Relaxed structures: Au5Sn with Pd on 10 of 20 Au sites and Ga on 2 of 4 Sn sites

The cell and atoms relaxed within their starting symmetry. The learned potential PET-MAD chose the sites of any additives.

The crystal (Au10Ga2Pd10Sn2), relaxed in r2SCAN:
24
Lattice="7.3506 0.0122 -0.1221 0.7229 7.2635 -0.2069 3.2031 2.8029 7.2732" pbc="T T T"
Ga 7.57 3.691 -0.193
Ga 4.618 7.259 -0.172
Au 1.858 7.131 0.941
Au 5.173 3.498 1.012
Pd 6.617 5.928 0.963
Pd 2.681 2.181 1.105
Pd 1.42 4.497 2.238
Au 4.008 5.811 2.203
Pd 5.539 8.198 2.235
Au 7.333 2.157 2.253
Sn 7.693 6.834 3.376
Pd 2.85 8.062 3.409
Sn 3.616 3.186 3.518
Pd 6.158 4.429 3.462
Pd 9.827 5.548 4.592
Au 5.062 6.756 4.615
Au 8.362 3.074 4.685
Pd 5.788 2.035 4.997
Pd 8.647 7.81 5.83
Au 7.261 5.296 5.903
Au 3.869 8.93 5.887
Au 4.576 4.319 6.043
Pd 9.423 4.003 7.133
Au 6.093 7.575 7.089
